Relaxed structures: amorphous Ta37Hf36Sc27 oxide

A learned potential made each cell by melting and quenching, and DFT then relaxed it at 0 K.

A cell of the glass, with its volume free (Hf12O70Sc9Ta13), relaxed in r2SCAN+rVV10:
104
Lattice="10.8233 0 0 0 10.8233 0 0 0 10.8233" pbc="T T T"
O 5.288 3.043 0
O 7.657 2.619 0.302
O 5.565 5.654 0.337
O 7.85 8.529 0.635
Ta 3.735 1.823 0.741
Ta 9.045 1.181 0.804
O 0.401 4.105 0.839
Ta 6.978 4.316 0.835
O 10.728 7.892 0.786
Ta 5.77 7.8 0.938
O 3.207 3.819 1.022
O 3.797 7.509 0.979
O 1.714 1.953 1.212
O 10.462 10.647 1.271
Hf 10.443 5.935 1.362
O 8.457 5.316 1.545
O 3.265 0.232 1.784
O 1.853 9.029 1.981
Hf 9.484 8.952 2.019
O 1.706 6.002 2.087
O 5.396 9.208 2.137
O 9.36 2.471 2.166
O 8.187 0.101 2.307
Hf 1.635 3.71 2.446
O 6.51 6.913 2.398
Sc 1.302 0.24 2.49
O 4.801 1.963 2.462
O 6.293 4.086 2.64
Ta 2.73 7.449 2.625
O 9.998 7.126 3.083
O 10.746 4.607 3.179
Sc 4.395 0.123 3.467
O 0.828 2.141 3.643
Sc 8.117 6.244 3.592
O 7.928 8.651 3.603
O 3.337 4.048 3.697
O 4.188 6.837 3.72
Ta 5.032 3.324 3.841
Ta 9.668 3.174 3.899
O 10.124 10.032 3.857
Hf 5.896 8.26 4.045
Ta 8.268 10.557 4.215
O 8.387 4.406 4.318
O 1.852 7.955 4.333
O 6.28 10.491 4.346
O 2.223 10.797 4.411
O 4.187 9.263 4.538
O 8.552 1.665 4.591
O 6.611 6.52 4.921
O 1.514 5.476 5.048
O 4.772 1.779 5.053
Hf 0.223 7.097 5.202
Sc 3.556 5.759 5.429
O 9.067 7.155 5.463
Sc 0.996 1.094 5.574
O 5.17 4.235 5.596
O 10.403 2.923 5.779
Hf 2.676 9.211 5.824
O 6.307 8.566 6.218
O 8.031 10.734 6.192
O 2.22 2.406 6.336
O 0.662 8.656 6.432
Hf 1.068 4.137 6.545
Sc 5.986 10.584 6.539
Ta 7.551 7.069 6.602
O 3.509 7.392 6.622
Sc 8.851 1.678 6.698
Hf 4.117 2.905 6.819
O 2.968 4.638 7.041
O 8.14 5.201 6.964
O 10.443 0.598 7.077
O 0.183 6.027 7.059
O 2.051 10.701 7.149
O 4.278 9.648 7.29
O 5.998 6.336 7.729
O 4.824 1.285 7.788
O 7.39 2.582 7.921
Ta 6.887 4.473 8.126
O 8.171 8.002 8.138
Hf 0.33 9.827 8.12
Ta 4.629 7.797 8.247
O 0.371 3.859 8.414
O 5.018 3.928 8.45
O 6.706 10.436 8.476
Hf 3.402 0.051 8.788
Ta 0.599 5.999 8.946
O 1.028 7.851 9.042
O 3.85 6.466 9.183
O 9.598 9.733 9.339
O 3.551 8.969 9.494
Sc 6.359 1.472 9.596
Ta 7.793 9.282 9.57
O 2.814 2.162 9.653
O 1.523 10.45 9.687
O 7.536 4.815 9.769
O 6.012 8.173 9.787
O 1.976 5.042 9.87
O 10.05 5.9 10.105
O 10.205 1.783 10.235
Hf 0.965 2.951 10.153
Hf 4.021 4.697 10.163
O 4.675 0.566 10.4
O 7.696 0.242 10.569
Sc 1.834 8.756 10.726

A cell of the glass, with its volume free (Hf12O65Sc9Ta11), relaxed in r2SCAN+rVV10:
97
Lattice="10.7676 0 0 0 10.7676 0 0 0 10.7676" pbc="T T T"
Sc 7.528 5.496 0.036
O 10.542 10.249 0.142
Hf 5.233 2.121 0.486
O 0.518 2.213 0.846
O 0.503 6.788 0.791
O 8.656 6.878 0.823
O 2.914 7.434 0.767
Hf 3.803 9.382 0.822
Ta 8.572 10.496 0.876
O 4.058 4.021 0.986
O 6.975 0.573 1.434
Hf 9.406 2.806 1.539
O 2.737 1.58 1.658
Hf 4.519 6.285 1.745
O 5.172 8.188 1.717
Hf 0.918 0.389 1.789
Hf 1.941 3.504 1.792
O 6.624 5.816 1.835
O 1.759 9.331 1.985
O 8.457 9.113 2.132
O 2.44 5.476 2.219
O 9.681 0.79 2.257
Hf 1.424 7.34 2.528
O 5.352 2.271 2.558
O 0.001 3.986 2.563
Ta 8.236 7.208 2.599
O 4.236 10.371 2.657
O 7.904 2.865 2.804
O 10.138 7.187 3.151
Sc 6.685 4.364 3.335
Sc 6.948 1.112 3.416
Sc 3.755 1.392 3.479
O 4.813 5.196 3.478
O 3.423 7.28 3.49
O 1.329 0.855 3.712
Sc 4.813 8.765 3.677
O 2.726 3.409 3.779
O 8.324 5.525 3.764
O 6.718 7.697 3.812
Sc 10.274 5.257 4.06
Ta 3.041 5.247 4.248
O 1.34 6.166 4.386
O 7.583 9.965 4.775
O 5.377 1.016 4.854
O 2.642 9.676 5.008
O 10.328 9.745 5.06
O 6.282 3.62 5.183
O 7.972 1.563 5.283
Ta 1.118 10.748 5.385
O 5.09 8.944 5.639
O 10.638 4.107 5.655
Sc 6.862 8.105 5.778
O 3.741 5.045 5.97
Ta 8.795 10.508 6.067
O 10.287 1.12 6.189
O 1.918 1.633 6.241
Ta 6.353 1.788 6.315
O 6.233 6.284 6.647
Ta 5.472 4.568 6.671
O 8.648 8.523 6.684
Ta 0.319 2.794 6.807
Hf 3.518 9.255 6.816
O 4.617 2.627 6.892
O 1.504 9.892 7.299
O 7.147 0.367 7.353
O 6.953 3.325 7.589
O 3.768 7.565 7.652
O 4.281 0.036 7.857
Sc 3.136 1.815 7.95
O 6.504 8.675 7.968
O 1.623 3.446 8.056
O 9.766 2.877 8.208
O 9.605 10.273 8.153
O 4.781 4.959 8.415
Hf 5.374 7.083 8.712
Hf 8.538 8.303 8.679
Ta 0.519 10.167 9.028
O 1.207 1.149 9.103
O 7.485 6.609 9.129
O 10.633 8.037 9.108
Hf 5.864 10.313 9.131
O 2.381 6.039 9.223
Hf 7.903 2.733 9.351
O 6.439 1.406 9.629
O 3.922 2.727 9.608
Sc 0.392 3.01 9.742
Ta 3.571 4.589 9.937
O 4.92 8.67 9.933
O 2.095 9.244 9.927
Ta 1.462 7.373 10.118
O 7.792 9.621 10.064
O 4.919 6.016 10.496
O 8.908 1.53 10.644
O 9.173 4.038 10.621
O 1.764 4.151 10.642
O 4.556 0.259 10.694
O 6.625 3.605 10.698

A cell of the glass, with its volume free (Hf12O70Sc9Ta13), relaxed in r2SCAN+rVV10:
104
Lattice="10.9957 0 0 0 10.9957 0 0 0 10.9957" pbc="T T T"
Ta 3.894 2.181 0.246
O 2.393 6.086 0.538
Ta 8.023 1.922 0.818
O 9.232 4.718 0.767
O 6.947 6.049 0.761
O 6.372 8.893 0.825
O 3.418 9.336 0.753
O 4.167 4.115 1.014
O 8.722 7.895 1.048
O 7.144 0.292 1.117
O 2.082 1.736 1.061
Ta 2.184 7.935 1.086
O 9.864 2.033 1.209
Hf 5.065 10.355 1.164
Ta 0.655 2.776 1.539
O 6.95 3.311 1.489
O 4.635 1.34 1.923
Ta 8.728 6.13 1.871
Sc 7.952 9.595 2.127
O 1.677 4.151 2.414
Ta 3.193 5.264 2.429
O 0.969 8.152 2.428
O 3.532 7.169 2.486
O 9.598 10.506 2.698
O 10.259 6.239 2.917
O 4.654 10.004 3.208
O 7.549 5.782 3.304
O 0.49 2.056 3.393
Sc 6.664 3.939 3.471
O 4.563 4.759 3.611
O 6.906 0.025 3.698
Hf 4.471 0.985 3.917
O 7.691 8.675 3.949
O 2.143 5.944 4.194
O 8.246 2.831 4.284
Hf 0.467 7.157 4.262
O 5.563 2.545 4.505
O 5.559 7.587 4.466
Ta 9.852 10.257 4.517
O 2.71 0.852 4.697
Ta 6.023 9.497 4.655
Sc 3.58 7.41 4.771
O 10.154 8.522 4.938
O 1.902 8.558 4.92
O 0.47 10.974 5.102
Ta 1.047 2.155 5.199
Sc 7.226 1.365 5.285
O 0.282 3.974 5.286
Hf 7.201 6.635 5.31
O 6.608 4.729 5.449
O 9.137 5.721 5.465
O 5.404 0.288 5.63
O 2.763 3.206 5.68
Sc 4.734 4.128 5.738
O 8.655 10.861 5.847
Hf 9.229 3.727 5.874
O 4.138 9.215 5.902
Hf 2.277 10.208 6.062
Sc 1.789 5.061 6.272
O 3.715 5.895 6.333
O 10.372 2.027 6.37
O 0.509 6.639 6.401
O 6.693 9.378 6.46
O 8.252 7.66 6.699
O 7.748 2.564 6.943
O 1.528 1.204 6.96
O 5.936 6.696 7.094
Hf 9.694 6.503 7.347
O 5.031 2.982 7.493
Hf 8.504 9.501 7.616
Hf 5.211 10.149 7.615
O 9.356 4.568 7.738
O 3.585 0.253 7.83
Sc 3.068 2.318 7.811
O 1.724 9.438 7.79
O 1.744 3.944 7.921
O 10.096 8.388 8.147
Ta 4.499 6.747 8.247
O 6.434 0.595 8.315
Ta 10.924 1.263 8.26
O 9.593 0.021 8.393
Ta 6.66 2.489 8.501
O 2.517 6.584 8.504
Sc 0.947 7.832 8.632
O 4.319 8.662 8.679
O 10.313 2.709 9.177
O 0.164 5.872 9.211
O 7.317 9.041 9.169
O 7.211 4.233 9.335
O 4.225 5.054 9.307
O 1.221 0.6 9.477
O 8.616 6.531 9.544
Sc 2.605 10.214 9.561
Hf 2.075 4.864 9.679
O 2.866 2.865 9.811
Hf 9.746 4.553 9.786
O 5.736 6.786 9.84
O 7.982 1.963 10.009
O 5.463 2.68 10.243
O 1.415 8.578 10.425
Ta 7.364 7.628 10.456
O 4.199 0.391 10.551
Hf 5.804 4.774 10.654
O 0.623 3.952 10.965

A cell of the glass, with its volume free (Hf12O70Sc9Ta13), relaxed in r2SCAN+rVV10:
104
Lattice="11.1117 0 0 0 11.1117 0 0 0 11.1117" pbc="T T T"
Hf 6.366 5.382 0.116
O 4.394 5.198 0.294
Sc 1.565 4.275 0.441
O 3.583 7.716 0.388
Hf 9.193 7.596 0.605
O 9.089 2.257 0.753
O 2.131 10.001 0.806
Hf 2.255 0.96 0.906
Hf 7.106 2.097 1.037
O 2.936 2.899 1.063
O 7.407 6.799 1.109
Ta 9.698 4.042 1.529
O 7.718 4.323 1.545
O 1.871 6.009 1.509
O 6.036 9.099 1.471
Hf 3.986 9.453 1.487
O 8.795 9.199 1.783
Ta 3.766 6.406 1.857
O 9.63 6 1.954
O 6.87 0.361 2.111
O 3.941 0.309 2.249
O 0.527 3.863 2.232
O 5.622 2.688 2.374
O 5.614 5.695 2.452
O 1.174 1.31 2.559
Ta 7.282 9.572 2.84
O 3.868 7.955 2.885
Ta 7.664 5.986 3.049
O 9.537 3.288 3.225
Ta 5.177 1.049 3.531
O 3.271 5.244 3.459
Sc 1.247 5.422 3.471
O 7.287 7.742 3.595
Ta 0.151 2.332 3.714
O 9.897 1.007 3.839
Hf 4.937 4.188 3.9
O 5.776 10.264 4.139
O 3.965 2.489 4.211
O 8.328 10.335 4.327
O 6.922 1.715 4.438
O 6.888 4.691 4.372
O 0.879 7.098 4.401
O 8.988 5.759 4.452
O 0.618 4.028 4.788
Ta 8.57 1.248 5.185
O 4.399 0.609 5.331
O 0.789 1.674 5.479
O 9.757 8.095 5.635
O 9.333 2.898 5.864
O 4.713 4.253 5.921
Ta 8.223 4.827 6.002
Ta 0.456 7.686 6.088
O 1.267 9.336 6.135
Ta 8.631 9.526 6.066
O 9.916 11.024 6.223
O 6.832 8.871 6.308
Ta 5.604 10.508 6.259
O 7.516 0.238 6.546
Sc 3.975 2.32 6.481
Hf 0.147 3.426 6.703
Hf 0.822 0.088 6.816
O 7.221 6.202 6.839
O 7.077 3.609 6.996
O 1.164 6.074 6.951
O 4.264 9.593 7.031
O 9.785 5.145 7.118
O 2.278 3.391 7.175
O 2.62 0.722 7.611
Hf 5.63 5.033 7.632
O 5.319 0.845 7.671
O 4.046 6.167 7.922
O 0.075 1.756 8.028
O 8.686 9.255 7.983
O 10.682 7.7 8.081
Hf 2.424 5.206 8.265
Sc 7.04 7.985 8.433
O 4.912 3.344 8.523
O 0.254 10.293 8.532
O 0.356 4.173 8.602
Sc 6.708 2.168 8.697
Ta 10.653 5.959 8.818
O 5.978 9.515 8.937
Hf 4.018 10.546 8.92
Sc 1.934 2.103 8.957
O 8.576 2.661 8.962
O 2.623 9.225 9.168
O 6.441 6.114 9.375
Ta 9.944 9.583 9.414
O 1.281 6.293 9.722
O 2.603 3.885 9.816
Hf 10.059 2.036 9.988
O 3.442 1.25 10.117
O 9.381 6.168 10.136
O 9.414 0.088 10.153
O 8.142 8.607 10.264
O 6.698 0.988 10.493
Sc 4.255 3.115 10.649
Sc 1.844 8.31 10.59
O 0.887 1.593 10.673
O 6.32 3.419 10.708
O 10.822 8.542 10.805
Sc 6.619 10.103 10.784
O 4.64 10.258 10.866
O 10.705 3.946 10.993

A cell of the glass, with its volume free (Hf12O65Sc9Ta11), relaxed in r2SCAN+rVV10:
97
Lattice="10.8339 0 0 0 10.8339 0 0 0 10.8339" pbc="T T T"
Ta 5.413 0.311 0.097
Hf 8.571 7.035 0.312
Ta 3.545 7.996 0.333
O 3.671 9.882 0.405
Hf 0.492 2.752 0.737
O 9.053 9.277 0.682
O 4.449 4.638 0.847
O 6.518 9.759 0.811
Hf 0.835 6.007 0.979
O 7.357 3.145 1.409
O 2.392 2.676 1.487
O 1.844 7.937 1.623
O 5.356 1.276 1.681
Hf 0.048 9.041 1.727
O 10.109 7.121 1.753
O 10.743 4.444 1.866
O 4.379 7.417 1.877
O 7.333 7.39 1.933
O 10.172 2.001 2.191
Ta 3.483 3.93 2.303
O 2.377 5.507 2.314
Hf 7.754 9.378 2.363
O 1.147 10.607 2.503
O 7.724 0.527 2.683
Ta 6.701 2.153 2.904
O 9.598 9.621 3.212
O 5.21 3.452 3.27
Sc 5.882 7.157 3.415
Hf 9.878 3.732 3.502
Hf 2.744 7.305 3.482
O 8.581 5.312 3.583
O 3.505 9.175 3.631
Sc 9.536 0.8 3.781
O 3.54 1.29 3.828
O 6.41 9.134 3.92
Ta 2.455 10.675 3.858
O 8.259 2.625 3.955
O 0.86 7.268 4.036
O 2.796 3.711 4.237
O 4.28 6.355 4.321
O 0.072 2.211 4.591
O 6.052 1.378 4.662
Hf 4.49 2.692 5.143
O 10.735 4.823 5.11
O 6.809 6.804 5.158
Ta 8.431 5.994 5.299
O 1.759 10.274 5.532
Hf 6.447 10.366 5.48
O 8.526 10.758 5.494
Hf 1.315 3.296 5.716
Hf 0.738 6.564 5.904
O 2.527 7.599 5.945
O 5.149 4.41 6.037
O 9.615 7.381 6.026
O 2.885 2.151 6.299
O 4.614 10.429 6.269
O 8.155 4.58 6.405
O 2.106 5.027 6.523
Sc 4.059 6.083 6.45
Sc 9.206 9.424 6.793
Hf 3.061 9.376 6.905
O 7.218 9.05 6.997
O 5.377 2.176 7.168
O 4.668 7.995 7.235
O 0.181 2.676 7.421
Sc 6.565 3.976 7.427
O 0.132 9.058 7.762
O 2.532 0.259 8.013
Ta 3.728 1.797 8.049
O 0.785 6.505 7.994
O 6.415 6.147 8.212
O 8.26 2.833 8.434
Ta 6.17 8.048 8.395
O 9.201 0.139 8.477
O 3.867 5.565 8.467
Ta 9.95 1.89 8.703
O 2.814 3.171 8.745
Sc 2.016 5.015 8.77
O 2.621 8.8 8.946
Ta 0.804 8.034 9.147
O 5.947 9.889 9.219
O 6.016 3.65 9.417
O 7.908 8.099 9.502
O 4.005 1.14 9.889
Sc 5.158 5.398 9.907
Sc 2.163 10.761 9.949
O 0.638 1.367 9.978
Sc 7.931 10.106 9.961
O 5.057 7.503 10.089
O 10.426 6.948 10.217
O 7.029 1.231 10.349
O 2.25 6.728 10.33
O 9.554 2.832 10.426
Ta 7.644 3.305 10.373
O 1.003 4.447 10.467
O 7.869 5.213 10.609
O 0.725 9.434 10.61

A cell of the glass, with its volume free (Hf12O70Sc9Ta13), relaxed in r2SCAN+rVV10:
104
Lattice="10.9988 0 0 0 10.9988 0 0 0 10.9988" pbc="T T T"
O 9.582 5.964 0.241
O 7.363 0.168 0.292
Hf 3.599 1.722 0.406
Ta 10.713 7.672 0.407
O 3.954 10.659 0.41
O 7.58 3.248 0.46
Ta 6.019 10.007 0.581
O 4.074 3.754 0.728
O 6.664 8.297 0.812
O 6.804 5.553 0.963
Ta 0.238 0.999 1.39
O 9.248 1.46 1.71
O 3.164 8.481 1.919
O 1.622 10.885 2.021
O 10.874 8.27 2.126
Hf 7.887 4.253 2.173
O 1.407 5.808 2.168
O 0.629 2.562 2.272
O 3.853 1.775 2.391
O 4.183 5.698 2.4
O 5.477 10.301 2.396
Sc 3.453 10.421 2.602
O 6.071 3.491 2.744
Ta 4.187 3.817 2.691
Ta 2.751 6.95 2.8
O 9.688 5.079 2.976
O 10.406 10.901 3.025
O 7.929 10.034 3.324
Sc 0.647 4.156 3.375
Ta 8.631 0.827 3.468
O 8.286 2.833 3.657
O 2.631 3.677 3.85
Hf 10.904 9.15 3.96
O 6.654 0.981 4.121
O 7.412 5.589 4.131
O 6.079 8.006 4.128
O 1.558 7.863 4.182
Ta 6.211 9.868 4.29
Ta 9.268 5.994 4.61
O 3.671 6.691 4.589
O 4.165 10.142 4.579
O 4.883 4.209 4.747
O 9.523 7.838 4.696
Hf 6.511 2.825 4.823
O 0.303 5.729 5.028
O 0.113 3.071 5.062
Hf 5.626 6.347 5.141
O 9.326 0.741 5.244
O 0.881 10.242 5.306
Hf 3.28 2.992 5.767
Hf 2.11 6.636 5.845
Sc 0.251 1.149 5.92
O 2.37 1.238 6.004
O 7.003 10.064 5.985
Sc 2.802 10.208 6.105
O 5.047 2.094 6.159
O 9.176 5.005 6.238
O 2.141 4.567 6.349
O 7.748 2.645 6.362
Hf 0.119 4.308 6.659
O 6.65 5.262 6.721
O 5.834 7.668 6.744
O 2.209 8.314 6.877
O 4.074 6.007 7.085
Sc 8.293 0.751 7.176
O 0.405 2.532 7.518
O 4.249 10.09 7.616
O 10.353 0.227 7.668
O 1.264 6.208 7.789
O 3.326 3.077 7.923
Hf 8.021 3.942 7.864
Sc 6.364 9.459 7.856
O 6.484 0.545 8.004
Ta 5.785 6.248 8.125
O 10.566 8.408 8.131
Hf 5.071 1.81 8.254
O 6.097 3.497 8.543
O 9.96 4.651 8.536
Sc 2.95 4.982 8.46
O 1.735 10.131 8.532
O 8.314 10.018 8.617
O 8.565 2.22 8.75
Ta 1.348 7.997 8.66
Sc 1.639 2.03 8.946
O 6.673 7.678 9.084
Ta 10.097 10.044 9.092
O 3.401 1.004 9.276
O 7.326 5.349 9.363
Ta 3.52 10.001 9.391
O 1.525 4.015 9.62
O 4.641 5.482 9.557
O 3.084 8.145 9.573
O 5.447 9.752 9.738
Ta 10.819 4.704 10.177
O 0.864 6.548 10.253
O 5.325 2.084 10.38
O 0.583 9.016 10.369
O 10.292 0.33 10.597
Hf 5.895 4.064 10.572
Sc 8.607 1.675 10.715
Hf 7.646 6.957 10.73
O 9.144 8.406 10.656
O 10.259 3.168 10.94
O 1.616 1.621 10.972
